Relaxed structures from a DFT study of interstitial H in amorphous In-Ga-Zn oxide (In:Ga:Zn = 2:1:3)

They can include metastable forms and reference structures, such as a clean host or a free molecule. Learned potentials proposed many of the starting structures, and made any amorphous part.

A periodic cell (Ga12HIn24O90Zn36, charge -1), relaxed in r2SCAN:
163
Lattice="12.6884 0 0 0 12.6884 0 0 0 12.6884" pbc="T T T"
O 4.371 5.499 0.051
Ga 6.187 5.973 0.12
Zn 8.893 10.228 0.14
O 1.454 1.822 0.293
Ga 1.203 3.631 0.547
O 12.253 12.243 0.537
O 6.985 0.311 0.637
In 6.05 2.376 0.582
O 12.072 3.818 0.75
O 2.187 9.459 0.697
O 4.158 12.003 0.683
O 5.658 7.854 0.833
O 12.086 9.645 0.833
Zn 8.346 4.164 0.985
Zn 11.071 5.439 1.075
O 8.818 8.371 1.065
Zn 3.909 8.415 1.319
In 0.614 8.002 1.352
O 9.556 11.575 1.366
In 8.836 0.942 1.518
Ga 3.461 5.498 1.648
In 5.999 11.292 1.57
O 4.362 2.494 1.719
O 7.183 5.832 1.726
O 10.883 1.483 1.779
Ga 11.302 11.098 1.786
Zn 2.9 10.925 1.893
Zn 3.809 0.741 2.046
In 0.446 0.853 1.962
O 2.176 4.256 1.978
O 2.589 7.104 1.999
Zn 7.11 8.415 2.046
O 7.461 2.622 2.125
O 11.673 6.871 2.143
O 9.748 4.433 2.248
Zn 10.199 8.207 2.377
O 4.403 9.857 2.541
O 7.246 10.209 2.845
O 2.233 12.564 2.785
In 11.083 3.093 3.057
O 4.608 5.237 3.127
O 5.368 0.003 3.197
O 10.633 9.921 3.22
Ga 6.325 5.882 3.34
O 12.234 11.993 3.288
O 0.344 2.432 3.4
Zn 6.679 1.475 3.47
Zn 4.254 3.31 3.457
O 8.346 0.432 3.605
O 0.596 8.334 3.606
Zn 1.403 4.041 3.743
Zn 9.214 5.333 3.824
In 8.882 11.056 3.821
O 6.532 7.671 3.947
Zn 2.242 7.266 4.023
O 9.716 7.229 4.083
Zn 4.998 8.929 4.165
In 11.875 6.779 4.4
In 12.55 10.136 4.368
O 11.041 4.765 4.501
O 1.117 5.75 4.532
O 7.475 5.23 4.649
O 5.629 2.563 4.69
Zn 11.6 0.492 4.801
O 2.728 2.967 4.822
Zn 2.134 12.427 4.798
O 10.545 2.176 5.009
O 1.746 10.586 5.127
O 3.696 7.694 5.193
In 5.323 12.076 5.176
In 8.186 7.803 5.372
O 10.093 12.094 5.415
Zn 8.851 1.013 5.496
O 8.363 9.861 5.614
O 4.795 10.175 5.594
Zn 6.889 3.746 5.688
O 0.602 0.648 5.846
O 11.454 9.346 5.949
O 3.638 0.339 5.97
Ga 1.365 2.329 6.014
Ga 11.124 3.67 5.984
In 4.269 2.474 6.315
O 7.049 12.556 6.256
O 0.187 3.613 6.55
Zn 0.905 5.622 6.538
O 11.97 6.661 6.529
In 2.97 9.661 6.538
O 7.986 2.441 6.626
Zn 10.107 10.532 6.593
O 5.23 4.365 6.753
In 4.208 6.513 6.846
Zn 7.467 10.823 7.107
O 8.612 7.128 7.256
O 1.448 8.255 7.275
O 2.561 5.397 7.397
Ga 12.448 8.961 7.449
O 2.509 2.289 7.491
O 10.347 4.354 7.475
H 6.006 10.399 7.64
Zn 12.487 12.639 7.636
Zn 6.908 1.119 7.793
O 0.119 10.736 7.942
O 5.06 1.583 8.122
Zn 8.759 3.482 8.077
In 10.568 6.456 8.079
O 3.902 8.336 8.058
O 11.02 1.101 8.161
O 9.136 11.045 8.182
In 3.202 0.357 8.295
O 5.702 6.397 8.369
O 3.135 10.944 8.357
Zn 2.315 3.938 8.649
Ga 5.601 4.58 8.584
O 11.455 8.251 8.829
Ga 2.294 7.876 8.917
Zn 9.577 0.143 9.028
O 1.161 0.165 9.066
O 7.197 3.973 9.143
In 7.457 7.185 9.077
In 11.686 2.823 9.222
In 5.053 9.963 9.17
O 7.888 0.992 9.455
Ga 1.168 10.986 9.524
O 0.968 3.112 9.73
O 4.163 4.097 9.675
O 7.138 9.149 9.7
O 11.902 5.282 9.792
O 9.286 6.517 9.827
O 9.74 3.29 9.868
Zn 8.872 10.099 9.868
Zn 4.782 2.241 10.01
O 2.157 6.396 9.975
O 1.433 9.102 10.034
O 5.382 11.752 10.252
O 3.305 1.104 10.406
Zn 10.197 4.973 10.68
O 12.247 10.88 10.736
In 7.891 2.823 10.808
In 11.874 8.83 10.798
In 1.277 1.353 10.882
Ga 0.587 5.863 10.875
O 4.413 8.909 10.864
O 9.242 11.854 10.945
O 11.802 1.448 11.064
Zn 3.409 5.28 11.077
O 2.124 11.405 11.248
In 7.111 12.394 11.217
O 6.091 1.744 11.287
O 9.809 9.119 11.294
O 6.96 6.942 11.387
Zn 11.103 12.32 11.447
Zn 2.776 9.5 11.49
Zn 3.929 12.228 11.46
Zn 6.141 8.812 11.722
O 1.681 4.81 11.94
In 8.96 7.312 11.913
O 12.654 7.257 11.981
O 6.865 4.171 12.322
O 9.689 5.469 12.437
O 6.974 10.441 12.44
O 9.065 2.332 12.517
Zn 0.685 10.854 12.487
Zn 11.012 2.365 12.602

A periodic cell (Ga12HIn24O90Zn36, charge -1), relaxed in HSE06:
163
Lattice="12.6884 0 0 0 12.6884 0 0 0 12.6884" pbc="T T T"
O 4.377 5.5 0.052
Ga 6.192 5.97 0.113
Zn 8.885 10.203 0.168
O 1.459 1.829 0.306
Ga 1.207 3.636 0.546
O 6.992 0.305 0.635
In 6.066 2.38 0.572
O 12.286 12.245 0.574
O 2.188 9.455 0.699
O 4.181 11.981 0.686
O 12.083 3.82 0.765
O 5.66 7.849 0.82
O 12.094 9.65 0.905
Zn 8.351 4.161 0.974
Zn 11.064 5.442 1.061
O 8.834 8.346 1.052
Zn 3.916 8.406 1.326
O 9.594 11.599 1.306
In 0.619 8.006 1.361
In 8.834 0.939 1.512
Ga 3.468 5.5 1.645
In 6.017 11.286 1.566
O 4.403 2.466 1.733
O 7.179 5.832 1.717
O 10.867 1.48 1.797
Ga 11.309 11.119 1.814
Zn 2.931 10.912 1.902
Zn 3.835 0.716 2.048
In 0.469 0.852 1.978
O 2.198 4.246 1.972
O 2.589 7.099 1.999
Zn 7.118 8.405 2.025
O 7.471 2.603 2.108
O 11.684 6.873 2.132
O 9.753 4.431 2.234
Zn 10.223 8.231 2.368
O 4.421 9.834 2.548
O 7.293 10.21 2.795
O 2.244 12.554 2.784
In 11.081 3.094 3.052
O 4.619 5.237 3.114
O 10.611 9.951 3.234
O 5.38 12.659 3.209
Ga 6.333 5.88 3.333
O 12.246 11.993 3.314
O 0.335 2.43 3.383
Zn 6.662 1.466 3.451
Zn 4.257 3.316 3.455
O 8.342 0.429 3.598
O 0.589 8.334 3.612
Zn 1.408 4.035 3.731
Zn 9.221 5.341 3.811
In 8.87 11.071 3.834
O 6.548 7.668 3.941
Zn 2.243 7.257 4.03
O 9.725 7.235 4.073
Zn 4.992 8.907 4.184
In 11.886 6.766 4.377
In 12.55 10.13 4.37
O 11.061 4.769 4.462
O 1.117 5.744 4.528
O 7.476 5.202 4.621
O 5.61 2.545 4.69
Zn 11.59 0.512 4.801
O 2.711 2.97 4.835
Zn 2.112 12.423 4.804
O 10.543 2.206 5.005
O 3.706 7.66 5.204
O 1.726 10.585 5.161
In 5.295 12.079 5.189
In 8.199 7.837 5.337
O 10.078 12.123 5.42
Zn 8.85 1.036 5.484
O 8.358 9.882 5.587
O 4.769 10.181 5.58
Zn 6.865 3.74 5.679
O 0.589 0.666 5.856
O 3.622 0.35 5.96
Ga 1.347 2.345 6.028
Ga 11.105 3.712 5.975
O 11.465 9.399 5.968
In 4.251 2.465 6.313
O 7 12.537 6.277
O 0.16 3.624 6.548
Zn 0.888 5.619 6.535
O 11.965 6.689 6.496
O 7.969 2.431 6.617
In 2.976 9.677 6.556
Zn 10.09 10.557 6.585
O 5.206 4.344 6.759
In 4.18 6.509 6.875
Zn 7.451 10.813 7.102
O 8.587 7.216 7.23
O 10.216 4.479 7.348
O 1.451 8.285 7.287
O 2.535 5.406 7.428
O 2.495 2.283 7.494
Ga 12.457 8.989 7.453
H 6.013 10.248 7.607
Zn 12.512 12.649 7.642
Zn 6.893 1.128 7.797
In 10.525 6.507 8.01
O 0.103 10.749 7.99
O 5.037 1.58 8.117
Zn 8.757 3.493 8.055
O 3.896 8.328 8.065
O 11.028 1.076 8.202
O 9.114 11.029 8.181
In 3.198 0.359 8.305
O 5.719 6.376 8.341
O 3.203 10.964 8.328
Ga 5.599 4.566 8.58
Zn 2.305 3.916 8.662
O 11.457 8.249 8.811
Ga 2.292 7.895 8.924
Zn 9.557 0.115 9.029
In 7.443 7.211 9.049
O 1.172 0.157 9.094
O 7.183 3.933 9.136
In 5.06 9.984 9.165
In 11.695 2.715 9.332
O 7.888 0.997 9.456
Ga 1.112 10.998 9.582
O 4.164 4.092 9.678
O 7.133 9.144 9.714
O 0.967 3.065 9.759
O 9.761 3.305 9.827
O 11.938 5.297 9.794
O 9.267 6.532 9.775
Zn 8.863 10.093 9.879
Zn 4.791 2.231 10.015
O 2.17 6.434 10.005
O 1.427 9.122 10.033
O 5.413 11.752 10.258
O 3.317 1.09 10.413
Zn 10.218 5.011 10.616
In 7.911 2.817 10.794
In 11.859 8.808 10.774
O 12.23 10.851 10.789
In 1.307 1.325 10.921
Ga 0.597 5.886 10.882
O 4.411 8.954 10.858
O 9.236 11.853 10.931
O 11.819 1.41 11.118
Zn 3.41 5.283 11.078
In 7.124 12.398 11.227
O 6.112 1.75 11.292
O 9.814 9.096 11.288
O 2.108 11.417 11.269
O 6.964 6.936 11.382
Zn 2.762 9.501 11.487
Zn 3.943 12.206 11.457
Zn 11.082 12.29 11.512
Zn 6.138 8.812 11.711
O 1.679 4.816 11.941
In 8.951 7.303 11.892
O 12.672 7.29 11.98
O 6.876 4.168 12.319
O 9.715 5.481 12.391
O 6.979 10.439 12.443
O 9.073 2.322 12.496
Zn 0.681 10.828 12.525
Zn 11.019 2.362 12.639
